Relaxed structures from a DFT study of Ta on Hf's site in HfO2 (Pca21)

They can include metastable forms and reference structures, such as a clean host or a free molecule. Learned potentials proposed many of the starting structures, and made any amorphous part.

A periodic cell (Hf103O208Ta, charge -1, net moment 2 μB), relaxed in r2SCAN:
312
Lattice="-5.2462 -15.0904 0 0 5.0301 -15.1764 15.7386 0 5.0588" pbc="T T T"
O -3.865 -10.319 -13.87
O -1.218 -4.83 -13.908
O 1.405 -0.208 -13.907
O -1.22 0.189 -13.911
O -1.923 -7.197 -13.36
O 0.695 -7.901 -13.349
O 0.696 -2.872 -13.35
O -1.927 -2.164 -13.349
O 0.681 2.142 -13.333
O 3.324 2.861 -13.341
Hf -2.81 -8.893 -12.657
Hf 2.448 -8.888 -12.647
Hf -0.177 -6.205 -12.65
Hf -2.796 -3.861 -12.647
Hf 2.451 -3.861 -12.646
Hf -0.171 -1.174 -12.647
Hf 5.075 -1.174 -12.645
Hf 2.445 1.174 -12.647
Hf 5.068 3.859 -12.647
O -4.033 -10.258 -11.367
O 1.216 -10.256 -11.382
O -1.407 -9.863 -11.384
O 3.838 -9.864 -11.383
O 1.216 -5.228 -11.381
O 6.465 -5.226 -11.384
O -1.408 -4.836 -11.38
O 3.84 -4.835 -11.381
O 1.217 -0.201 -11.379
O 6.462 -0.194 -11.381
O 3.84 0.195 -11.382
O 9.085 0.201 -11.379
O 11.706 4.834 -11.383
O -3.323 -7.898 -10.827
O 1.923 -7.899 -10.821
O 7.162 -7.905 -10.819
O -0.699 -7.191 -10.821
O 4.544 -7.192 -10.822
O 1.925 -2.871 -10.822
O 7.169 -2.863 -10.822
O -0.698 -2.165 -10.821
O 4.548 -2.165 -10.822
O 9.796 -2.154 -10.818
O 1.929 2.158 -10.817
O 7.17 2.163 -10.822
O 12.414 2.168 -10.822
O 4.551 2.871 -10.82
O 9.791 2.871 -10.821
Hf -2.457 -11.228 -10.12
Hf 0.165 -8.89 -10.118
Hf 5.414 -8.891 -10.119
Ta 10.708 -8.924 -10.101
Hf -2.456 -6.205 -10.117
Hf 2.791 -6.202 -10.117
Hf 8.061 -6.224 -10.113
Hf 0.169 -3.861 -10.117
Hf 5.421 -3.863 -10.117
Hf 10.658 -3.857 -10.115
Hf 2.792 -1.173 -10.119
Hf 8.039 -1.17 -10.115
Hf 13.285 -1.171 -10.115
Hf 0.168 1.176 -10.123
Hf 5.414 1.173 -10.117
Hf 10.664 1.177 -10.115
Hf 8.035 3.861 -10.118
Hf 13.299 3.874 -10.116
O 1.398 -10.256 -8.852
O 6.627 -10.268 -8.855
O -1.222 -9.862 -8.851
O 4.015 -9.861 -8.852
O 6.645 -5.224 -8.851
O 11.895 -5.225 -8.852
O -1.219 -4.834 -8.85
O 4.024 -4.833 -8.852
O 1.403 -0.198 -8.855
O 6.65 -0.194 -8.851
O 11.896 -0.195 -8.851
O 4.029 0.193 -8.854
O 9.272 0.197 -8.851
O -3.84 -10.255 -8.845
O 9.22 -9.841 -8.835
O 1.403 -5.226 -8.849
O 9.276 -4.831 -8.842
O 0.694 -7.897 -8.293
O 5.938 -7.9 -8.294
O 11.206 -7.896 -8.314
O -1.928 -7.192 -8.292
O 3.318 -7.19 -8.291
O 8.555 -7.177 -8.268
O 0.696 -2.869 -8.295
O 5.943 -2.867 -8.293
O 11.189 -2.865 -8.288
O 3.318 -2.163 -8.293
O 8.564 -2.162 -8.292
O 0.694 2.163 -8.301
O 5.942 2.163 -8.293
O 11.183 2.157 -8.286
O 3.322 2.866 -8.301
O 8.563 2.869 -8.294
O 13.813 2.86 -8.301
Hf -0.176 -11.232 -7.587
Hf 5.073 -11.229 -7.591
Hf -2.797 -8.888 -7.581
Hf 2.449 -8.887 -7.588
Hf 7.697 -8.896 -7.596
Hf -0.173 -6.2 -7.584
Hf 5.078 -6.2 -7.59
Hf 10.322 -6.214 -7.591
Hf 2.451 -3.857 -7.584
Hf 7.699 -3.866 -7.59
Hf -0.171 -1.171 -7.592
Hf 5.074 -1.173 -7.586
Hf 10.32 -1.171 -7.587
Hf 2.452 1.172 -7.596
Hf 7.696 1.173 -7.587
Hf 12.946 1.172 -7.589
Hf 15.557 3.875 -7.604
O -4.035 -10.254 -6.318
O 1.216 -10.254 -6.323
O 6.464 -10.258 -6.323
O -1.41 -9.868 -6.319
O 3.84 -9.864 -6.323
O 9.086 -9.862 -6.313
O 1.215 -5.223 -6.318
O 6.464 -5.226 -6.321
O 11.71 -5.227 -6.322
O -1.408 -4.835 -6.32
O 3.841 -4.834 -6.322
O 9.088 -4.831 -6.316
O 1.22 -0.199 -6.328
O 6.461 -0.194 -6.321
O 11.709 -0.198 -6.322
O 3.838 0.196 -6.326
O 9.085 0.196 -6.322
O 14.332 0.193 -6.325
O -3.319 -12.923 -5.794
O -0.694 -12.223 -5.769
O -3.322 -7.894 -5.763
O 1.926 -7.895 -5.763
O 7.173 -7.899 -5.754
O -0.698 -7.194 -5.764
O 4.549 -7.191 -5.762
O 9.799 -7.19 -5.758
O 1.928 -2.866 -5.761
O 7.171 -2.867 -5.763
O 12.417 -2.87 -5.762
O -0.696 -2.164 -5.771
O 4.546 -2.162 -5.762
O 9.795 -2.161 -5.761
O 7.173 2.163 -5.764
O 12.418 2.161 -5.764
O 9.795 2.868 -5.763
O 15.038 2.868 -5.764
Hf 2.794 -11.232 -5.058
Hf 8.042 -11.233 -5.059
Hf 0.169 -8.89 -5.056
Hf 5.42 -8.887 -5.059
Hf 10.663 -8.891 -5.055
Hf -2.453 -6.2 -5.054
Hf 2.794 -6.199 -5.055
Hf 8.041 -6.204 -5.059
Hf 5.416 -3.857 -5.056
Hf 10.661 -3.862 -5.059
Hf 2.79 -1.164 -5.051
Hf 8.038 -1.173 -5.058
Hf 13.285 -1.173 -5.06
Hf 0.173 1.176 -5.071
Hf 5.411 1.173 -5.055
Hf 10.663 1.172 -5.06
Hf -2.458 -11.239 -5.048
Hf 0.172 -3.85 -5.047
O 1.408 -10.255 -3.794
O 6.651 -10.256 -3.793
O -3.826 -10.237 -3.791
O -1.211 -9.863 -3.791
O 4.029 -9.864 -3.793
O 9.273 -9.864 -3.787
O 1.407 -5.223 -3.788
O 6.652 -5.226 -3.792
O 11.896 -5.226 -3.791
O -1.214 -4.834 -3.791
O 4.029 -4.833 -3.792
O 9.275 -4.834 -3.788
O 1.392 -0.185 -3.796
O 6.653 -0.195 -3.793
O 11.897 -0.196 -3.793
O 4.027 0.19 -3.798
O 9.275 0.196 -3.793
O 14.519 0.196 -3.798
O -4.528 -12.885 -3.311
O -1.907 -12.231 -3.25
O 0.704 -12.929 -3.235
O 3.322 -12.222 -3.235
O 8.564 -12.223 -3.239
O 0.7 -7.896 -3.234
O 5.942 -7.899 -3.231
O 11.19 -7.896 -3.233
O -1.924 -7.19 -3.236
O 3.321 -7.192 -3.234
O 8.566 -7.192 -3.23
O 0.699 -2.861 -3.226
O 5.944 -2.866 -3.234
O 11.188 -2.868 -3.234
O 3.319 -2.161 -3.23
O 8.566 -2.162 -3.233
O 13.812 -2.163 -3.237
O 11.188 2.162 -3.237
Hf -2.823 -13.908 -2.511
Hf -0.172 -11.235 -2.528
Hf 5.077 -11.231 -2.529
Hf 10.321 -11.233 -2.528
Hf -2.793 -8.886 -2.525
Hf 2.453 -8.889 -2.528
Hf 7.699 -8.89 -2.526
Hf -0.17 -6.201 -2.526
Hf 5.076 -6.201 -2.528
Hf 10.321 -6.203 -2.524
Hf 2.448 -3.852 -2.518
Hf 7.698 -3.858 -2.527
Hf 12.944 -3.858 -2.527
Hf 5.073 -1.164 -2.529
Hf 10.323 -1.171 -2.528
Hf -0.167 -1.147 -2.509
Hf 7.702 1.171 -2.529
Hf 12.945 1.173 -2.53
O 1.222 -10.255 -1.265
O 6.464 -10.255 -1.263
O -1.404 -9.863 -1.265
O 3.843 -9.865 -1.264
O 9.085 -9.861 -1.257
O 1.218 -5.233 -1.26
O 6.464 -5.225 -1.262
O 11.709 -5.224 -1.261
O -1.407 -4.84 -1.264
O 3.845 -4.839 -1.264
O 9.086 -4.834 -1.26
O 1.29 -0.268 -1.255
O 6.473 -0.198 -1.265
O 11.711 -0.195 -1.264
O 3.865 0.212 -1.267
O 9.091 0.196 -1.263
O 14.332 0.192 -1.271
O -3.314 -12.89 -0.763
O 1.929 -12.93 -0.705
O 7.169 -12.926 -0.71
O -0.687 -12.213 -0.702
O 4.549 -12.223 -0.706
O 9.785 -12.227 -0.725
O 1.927 -7.9 -0.703
O 7.172 -7.897 -0.704
O -0.698 -7.196 -0.704
O 4.549 -7.195 -0.705
O 9.796 -7.193 -0.701
O 1.941 -2.895 -0.678
O 7.173 -2.869 -0.702
O 12.417 -2.864 -0.707
O -0.7 -2.178 -0.71
O 4.549 -2.162 -0.707
O 9.794 -2.162 -0.705
Hf 0.167 -13.917 -0.005
Hf 5.42 -13.917 0.003
Hf -2.463 -11.233 -0.004
Hf 2.794 -11.233 0
Hf 8.045 -11.234 0.005
Hf 0.169 -8.893 0.001
Hf 5.418 -8.889 0.003
Hf 10.663 -8.893 0.014
Hf 2.793 -6.202 0.001
Hf 8.042 -6.203 0.005
Hf 0.173 -3.857 0.009
Hf 5.414 -3.857 0.002
Hf 10.665 -3.856 0.003
Hf 2.795 -1.162 0
Hf 8.039 -1.17 0
Hf 13.292 -1.17 0.003
O -1.229 -14.894 1.261
O 1.404 -10.26 1.265
O 6.653 -10.256 1.265
O 4.029 -9.867 1.266
O 9.28 -9.873 1.279
O 6.652 -5.225 1.267
O 11.902 -5.217 1.269
O 4.029 -4.839 1.265
O 9.275 -4.833 1.268
O 6.646 -0.196 1.264
O 11.899 -0.195 1.266
O 9.272 0.196 1.265
O 14.523 0.204 1.258
O 5.94 -12.928 1.824
O 3.318 -12.223 1.824
O 8.563 -12.23 1.816
O 5.945 -7.898 1.824
O 11.192 -7.885 1.825
O 3.321 -7.197 1.825
O 8.567 -7.193 1.828
O 5.943 -2.868 1.825
O 11.189 -2.864 1.825
O 8.565 -2.161 1.825
O 13.819 -2.164 1.814
Hf 7.709 -13.924 2.536
Hf 5.078 -11.234 2.532
Hf 7.703 -8.895 2.534
Hf 10.323 -6.197 2.535
Hf 7.697 -3.857 2.531
Hf 12.95 -3.848 2.537
Hf 10.323 -1.169 2.531
Hf 10.32 -11.26 2.565
O 11.708 -10.233 3.793
O 9.085 -9.848 3.808
O 11.709 -5.221 3.797
O 14.328 0.178 3.783
O 9.779 -12.213 4.352
O 12.416 -7.89 4.357
